Relaxed structures: Ba0.5Ca0.5TiO3/Ba0.5Pb0.5SnO3 on KTaO3(001)

Each layer is strained to the substrate's lattice, and an alloy is one ordered cell. In a superlattice, the layers' middles were held while the interfaces relaxed.

Bulk Ba0.5Pb0.5SnO3, strained in its (001) plane, started from a⁻a⁻c⁺ tilts (Ba0.5Pb0.5SnO3), relaxed in r2SCAN:
{"group": "Cmcm", "cell": {"a": 7.98, "b": 7.98, "c": 8.457}, "sites": [["Ba", "4c", 0, 0.0085, 0.75], ["O", "8e", 0.2149, 0, 0], ["O", "8f", 0, 0.2864, 0.5152], ["O", "8g", 0.2265, 0.2595, 0.25], ["Pb", "4c", 0, 0.4784, 0.25], ["Sn", "8d", 0.25, 0.25, 0]]}

A superlattice of the two layers (12 Ba, 6 Ca, 72 O, 6 Pb, 13 Sn and 11 Ti atoms), relaxed in r2SCAN:
120
Lattice="5.643 0 0 0 5.643 0 0 -0.0914 48.7478" pbc="T T T"
O 4.401 4.105 0.09
O 0.06 0.006 1.911
Ba 2.86 -0.003 1.918
O 2.604 2.755 1.962
Ca 0.184 3.061 1.985
O 4.249 4.141 3.75
Ti 0.1 0.061 3.865
O 4.194 1.404 3.862
Ti 2.968 2.833 3.865
O 1.343 4.228 3.875
O 1.296 1.447 3.996
Ba 2.854 0.013 5.813
O 2.821 2.892 5.802
Ca 0.215 2.96 5.829
O 5.567 5.479 5.811
O 1.351 1.47 7.606
Ti 0 0 7.744
O 4.247 1.425 7.746
Ti 2.821 2.821 7.744
O 1.396 4.218 7.743
O 4.292 4.173 7.883
Ba 2.83 -0.008 9.681
O 0.08 0.147 9.681
O 2.671 2.744 9.681
Ca 0.058 2.763 9.681
O 4.292 4.173 11.478
Ti 0 0 11.617
O 4.247 1.425 11.615
Ti 2.821 2.821 11.617
O 1.396 4.218 11.618
O 1.351 1.47 11.755
Ba 2.813 0.008 13.553
O 2.972 2.899 13.553
Ca 5.585 2.88 13.553
O 5.563 5.496 13.553
O 1.411 1.476 15.366
Ti 5.531 -0.009 15.507
O 4.309 1.427 15.474
Ti 2.676 2.818 15.487
O 1.437 4.208 15.498
O 4.332 4.207 15.629
Ba 2.757 -0.011 17.436
O 0.073 0.174 17.437
O 2.872 2.735 17.437
Ca 5.329 2.714 17.422
O 4.323 4.211 19.236
Ti 5.525 -0.004 19.381
O 4.321 1.43 19.406
Ti 2.66 2.823 19.391
O 1.424 4.192 19.358
O 1.414 1.463 19.503
Ca 5.451 2.916 21.221
Ba 2.769 0.022 21.321
O 3.023 2.907 21.309
O 5.583 5.434 21.319
O 1.098 1.711 23.126
Sn 5.629 0.002 23.393
O 3.978 1.179 23.408
Sn 2.798 2.824 23.392
O 1.639 4.482 23.435
O 4.479 3.97 23.475
Ba 2.839 -0.028 25.524
O 0.063 0.173 25.497
Pb 0.063 2.738 25.477
O 2.638 2.739 25.499
Sn 0.001 -0.009 27.621
O 4.458 1.625 27.606
Sn 2.812 2.8 27.62
O 1.182 3.993 27.62
O 4.024 4.422 27.558
O 1.631 1.171 27.697
Ba 2.812 -0.016 29.742
O 2.979 2.83 29.737
Pb 5.544 2.895 29.736
O 5.588 5.485 29.737
O 1.175 1.613 31.811
O 1.632 4.417 31.824
Sn 0 -0.035 31.855
O 4.011 1.156 31.886
Sn 2.821 2.786 31.855
O 4.468 3.96 31.9
O 0.052 -0.042 33.967
Ba 2.837 -0.042 33.967
Pb 0.099 2.779 33.967
O 2.663 2.779 33.967
O 4.468 1.599 36.034
O 4.011 4.403 36.047
Sn 0 -0.049 36.078
O 1.632 1.142 36.109
Sn 2.821 2.772 36.078
O 1.175 3.946 36.123
Ba 2.806 -0.056 38.19
O 5.591 -0.056 38.19
O 2.98 2.765 38.19
Pb 5.544 2.765 38.19
O 1.168 1.59 40.235
Sn 5.642 -0.068 40.3
O 4.01 1.129 40.325
Sn 2.818 2.757 40.301
O 1.634 4.393 40.278
O 4.46 3.939 40.361
O 0.06 0.066 42.414
Pb 0.085 2.646 42.419
O 2.667 2.714 42.41
Ba 2.838 5.556 42.413
Sn 0.006 -0.078 44.536
O 4.472 1.562 44.506
Sn 2.832 2.738 44.511
O 4.021 4.369 44.466
O 1.642 1.105 44.585
O 1.184 3.916 44.559
Ba 2.821 -0.085 46.645
O 2.966 2.781 46.609
Pb 5.607 2.895 46.672
O 5.589 5.401 46.653
O 1.319 1.326 48.608
Ti 0.021 -0.047 48.688
O 4.201 1.174 48.683
Sn 2.843 2.718 48.669
O 1.434 4.196 48.676
